Relaxed surfaces of Ba7TiN6 (Pbcn)

Miller indices refer to the conventional cell with roughly a = 12.6 Å, b = 7.1 Å, c = 14.6 Å. A slab's termination, or an adsorbate's site, needn't be the most stable one. Unless it was free, the lattice is the bulk crystal's, which may come from another functional.

A (001) slab (28 Ba, 24 N and 4 Ti atoms), relaxed in r2SCAN+rVV10 with the first 24 atoms held:
56
Lattice="6.9558 0 0 0 12.3066 0 0 0 28.6822" pbc="T T F"
Ti 2.931 0 11.797
Ba 6.459 0 11.797
Ba 2.981 6.153 11.797
Ti 6.409 6.153 11.797
N 5.232 7.609 12.369
N 1.754 10.851 12.369
N 4.049 0.648 13.247
N 0.571 5.505 13.247
Ba 2.273 2.885 13.544
Ba 5.751 3.269 13.544
Ba 0.694 8.746 13.595
Ba 4.172 9.714 13.595
Ba 5.167 6.567 15.087
Ba 1.689 11.893 15.087
N 0.703 2.021 15.396
N 4.181 4.132 15.396
N 2.775 8.175 15.385
N 6.253 10.285 15.385
Ba 5.266 0.414 15.693
Ba 1.788 5.739 15.693
Ba 2.784 2.592 17.186
Ba 6.262 3.561 17.186
Ba 1.205 9.038 17.237
Ba 4.683 9.422 17.237
Ba 1.692 6.56 8.046
Ba 5.17 11.9 8.046
Ba 1.503 0.692 8.581
Ba 4.981 5.461 8.581
N 6.237 1.778 8.888
N 2.759 4.376 8.888
N 3.725 7.574 8.926
N 0.247 10.885 8.926
Ba 5.566 8.888 9.993
Ba 2.088 9.572 9.993
Ba 4.162 2.533 10.12
Ba 0.684 3.62 10.12
N 0.473 6.807 10.322
N 3.951 11.653 10.322
N 1.764 1.469 11.327
N 5.242 4.684 11.327
N 6.595 6.732 17.386
N 3.117 11.727 17.386
N 5.046 1.544 18.836
N 1.569 4.609 18.836
Ti 0.596 6.305 18.953
Ti 4.074 12.155 18.953
Ba 0.507 0.011 19.073
Ba 3.984 6.143 19.073
N 1.749 7.813 19.589
N 5.227 10.647 19.589
N 2.804 0.06 20.389
N 6.282 6.093 20.389
Ba 6.794 8.493 21.096
Ba 3.316 9.967 21.096
Ba 4.088 1.985 21.197
Ba 0.61 4.168 21.197

A (101) slab (56 Ba, 48 N and 8 Ti atoms), relaxed in r2SCAN+rVV10 with the first 58 atoms held:
112
Lattice="6.9558 0 0 0 18.9233 0 0 0 34.1032" pbc="T T F"
Ba 5.266 5.421 12.18
Ba 1.788 14.422 12.574
Ba 5.167 15.421 12.809
Ba 1.689 5.499 13.203
Ba 0.694 17.971 13.493
N 4.049 3.41 13.593
N 1.723 11.68 13.551
Ba 4.683 8.739 13.682
Ba 1.205 8.988 13.974
N 6.253 6.771 14.231
N 2.775 16.24 14.224
Ba 4.172 18.601 14.229
N 1.754 1.348 14.296
N 6.385 13.715 14.578
Ti 2.931 2.73 15.029
Ba 6.459 2.73 15.029
Ti 0.546 12.192 15.029
Ba 3.975 12.192 15.029
N 6.385 10.668 15.479
N 1.754 4.111 15.762
Ba 4.172 5.782 15.829
N 2.775 8.143 15.834
N 6.253 17.613 15.827
Ba 1.205 15.395 16.084
Ba 4.683 15.644 16.376
N 4.049 2.05 16.465
N 1.723 12.703 16.507
Ba 0.694 6.412 16.565
Ba 1.689 18.884 16.855
Ba 5.167 8.962 17.249
Ba 1.788 9.961 17.484
Ba 5.266 0.039 17.878
N 5.232 6.22 18.225
Ba 6.262 12.512 18.168
N 2.907 16.873 18.267
Ba 2.273 3.279 18.356
Ba 5.751 3.529 18.648
N 0.703 1.311 18.905
N 4.181 10.78 18.898
Ba 2.784 13.142 18.903
N 5.201 14.812 18.97
N 0.571 8.255 19.253
Ba 2.981 6.732 19.703
Ti 6.409 6.732 19.703
Ba 0.497 16.193 19.703
Ti 4.024 16.193 19.703
N 0.571 5.208 20.154
N 5.201 17.575 20.437
Ba 2.784 0.322 20.503
N 4.181 2.683 20.508
N 0.703 12.153 20.501
Ba 5.751 9.935 20.758
Ba 2.273 10.185 21.05
N 2.907 15.513 21.139
Ba 6.262 0.952 21.239
N 5.232 7.243 21.181
Ba 5.266 13.424 21.529
Ba 1.788 3.502 21.923
Ba 6.528 18.458 7.251
Ba 2.573 1.717 8.113
Ba 0.619 10.362 8.285
Ba 6.024 4.647 8.657
N 5.378 17.199 8.924
Ba 2.212 14.37 9.061
Ba 5.822 14.534 9.149
Ba 2.653 5.409 9.35
N 4.038 3.102 9.485
N 0.848 0.116 9.556
N 4.951 6.713 9.629
N 2.331 9.078 9.565
N 0.855 12.413 9.675
Ti 6.62 17.611 10.32
Ti 3.924 8.205 10.41
Ba 3.221 17.502 10.385
Ba 0.378 7.783 10.695
N 0.601 15.982 10.726
Ba 5.964 1.917 10.887
N 0.709 4.291 10.917
N 4.017 14.006 10.866
Ba 3.015 11.328 11.046
N 5.253 9.463 11.121
Ba 2.412 2.359 11.723
Ba 6.375 11.815 11.788
N 5.473 18.228 11.784
N 3.086 7.33 11.907
Ba 5.204 4.535 22.097
Ba 1.865 13.617 22.652
N 1.674 0.827 22.822
N 3.854 11.533 22.801
Ba 0.703 7.037 22.956
Ba 4.624 16.553 23.239
Ba 1.094 17.05 23.524
Ba 4.031 7.636 23.694
N 1.685 9.432 23.678
N 6.29 14.471 23.742
N 2.986 5.045 23.787
N 6.462 3 23.923
Ba 6.6 11.274 24.007
N 6.155 18.766 24.187
Ti 0.462 1.331 24.293
Ti 3.043 10.705 24.349
Ba 3.896 1.253 24.427
N 2.699 15.408 24.799
N 6.181 6.558 25.019
N 4.688 9.912 25.163
N 2.042 12.154 25.154
Ba 4.831 4.547 25.536
Ba 4.262 13.594 25.505
N 1.731 1.846 25.591
Ba 1.244 4.331 25.588
Ba 0.861 14.363 25.979
Ba 6.639 8.668 26.242

A (310) slab (84 Ba, 72 N and 12 Ti atoms), relaxed in r2SCAN+rVV10 with the first 72 atoms held:
168
Lattice="14.3749 0 0 0 24.226 0 0 0 27.1255" pbc="T T F"
N 10.209 8.372 11.433
N 11.354 20.485 11.433
Ba 10.781 5.694 11.544
Ba 10.781 17.807 11.544
Ba 8.983 11.032 11.682
Ba 5.341 11.62 11.69
Ba 12.579 23.145 11.682
Ba 1.847 23.733 11.69
Ba 9.034 0.623 11.902
Ba 5.392 1.211 11.91
Ba 12.528 12.736 11.902
Ba 1.796 13.324 11.91
Ba 3.594 6.55 12.048
Ba 3.594 18.663 12.048
N 4.166 3.871 12.159
N 3.021 15.984 12.159
Ba 7.49 7.787 12.298
Ba 14.072 19.9 12.298
Ba 12.579 2.407 12.615
Ba 8.983 14.52 12.615
N 5.044 8.955 12.714
N 2.144 21.068 12.714
Ba 14.072 7.367 13.011
Ba 7.49 19.48 13.011
Ba 1.847 2.698 13.126
Ba 5.341 14.811 13.126
N 14.37 0.421 13.231
N 14.37 4.489 13.18
N 3.021 11.341 13.184
N 7.193 12.534 13.231
N 7.193 16.602 13.18
N 4.166 23.454 13.184
Ti 10.781 8.647 13.285
N 12.231 9.938 13.294
Ti 10.781 20.76 13.285
N 9.331 22.051 13.294
N 2.144 8.296 13.831
Ti 3.594 9.588 13.84
N 5.044 20.409 13.831
Ti 3.594 21.701 13.84
N 7.182 1.632 13.945
N 7.182 5.7 13.894
N 11.354 6.893 13.941
N 0.005 13.745 13.945
N 0.005 17.813 13.894
N 10.209 19.006 13.941
Ba 9.034 3.423 14
Ba 12.528 15.536 14
Ba 0.303 10.868 14.115
Ba 6.885 22.981 14.115
N 9.331 9.28 14.411
N 12.231 21.393 14.411
Ba 5.392 3.715 14.511
Ba 1.796 15.828 14.511
Ba 6.885 10.447 14.828
Ba 0.303 22.56 14.828
N 11.354 2.251 14.967
N 10.209 14.364 14.967
Ba 10.781 11.685 15.077
Ba 10.781 23.798 15.077
Ba 12.579 4.91 15.216
Ba 1.847 5.499 15.223
Ba 8.983 17.023 15.216
Ba 5.341 17.612 15.223
Ba 9.034 6.614 15.435
Ba 5.392 7.203 15.443
Ba 12.528 18.727 15.435
Ba 1.796 19.316 15.443
Ba 3.594 0.428 15.582
Ba 3.594 12.541 15.582
N 4.166 9.862 15.692
N 3.021 21.975 15.692
Ba 11.331 4.233 7.256
Ba 10.231 16.346 7.256
N 10.068 2.27 8.052
Ba 5.041 5.376 8.148
Ba 10.696 12.087 8.119
N 11.494 14.383 8.052
Ba 2.147 17.489 8.148
Ba 10.867 24.2 8.119
Ba 7.249 1.615 8.583
Ba 14.314 13.728 8.583
Ba 8.768 8.328 9.053
Ba 12.795 20.441 9.053
Ba 14.319 1.522 9.377
N 5.34 3.208 9.426
Ba 7.244 13.635 9.377
N 1.847 15.321 9.426
N 12.272 3.825 9.461
N 9.29 15.938 9.461
N 3.148 5.29 9.746
Ba 5.318 8.862 9.693
N 4.04 17.403 9.746
Ba 1.87 20.975 9.693
Ti 10.767 2.635 9.84
N 6.77 6.892 9.762
N 7.33 10.272 9.823
Ti 10.795 14.748 9.84
N 0.418 19.005 9.762
N 14.232 22.386 9.823
Ba 0.451 5.249 10.172
Ba 6.737 17.362 10.172
N 11.415 0.873 10.31
Ti 3.593 3.541 10.34
N 14.317 11.835 10.346
N 10.147 12.986 10.31
Ti 3.595 15.654 10.34
N 7.246 23.948 10.346
Ba 12.502 9.466 10.423
Ba 9.06 21.579 10.423
N 2.004 2.339 10.454
N 5.184 14.452 10.454
N 0.056 7.908 10.619
N 7.132 20.021 10.619
Ba 1.674 9.808 10.69
Ba 5.513 21.921 10.69
N 9.529 3.283 11.141
N 12.033 15.396 11.141
Ba 6.928 4.491 11.158
Ba 0.259 16.604 11.158
Ba 14.116 1.63 15.968
N 2.342 2.839 15.984
Ba 7.447 13.743 15.968
N 4.846 14.952 15.984
Ba 12.701 8.427 16.435
Ba 8.862 20.54 16.435
N 14.319 10.327 16.506
N 7.243 22.44 16.506
N 9.191 3.782 16.672
Ba 1.873 8.769 16.703
N 12.371 15.895 16.672
Ba 5.315 20.882 16.703
Ti 10.78 2.581 16.786
N 4.228 5.249 16.816
N 0.058 6.399 16.779
Ti 10.782 14.694 16.786
N 2.96 17.362 16.816
N 7.129 18.512 16.779
Ba 7.638 0.872 16.954
Ba 13.924 12.985 16.954
Ti 3.579 3.486 17.285
N 7.045 7.962 17.303
Ti 3.608 15.599 17.285
N 0.143 20.075 17.303
N 10.335 0.832 17.379
Ba 9.057 9.373 17.432
N 7.605 11.343 17.363
N 11.227 12.945 17.379
Ba 12.505 21.486 17.432
N 13.957 23.456 17.363
N 5.085 2.296 17.665
N 12.527 2.913 17.7
Ba 7.131 4.599 17.749
N 2.103 14.409 17.665
N 9.035 15.026 17.7
Ba 0.056 16.712 17.749
Ba 5.607 9.906 18.073
Ba 1.58 22.019 18.073
Ba 0.061 4.507 18.543
Ba 7.126 16.62 18.543
Ba 12.228 0.746 18.978
Ba 3.679 6.147 19.006
Ba 9.334 12.859 18.978
Ba 3.508 18.26 19.006
N 2.881 3.852 19.074
N 4.307 15.965 19.074
Ba 4.144 1.889 19.869
Ba 3.044 14.002 19.869
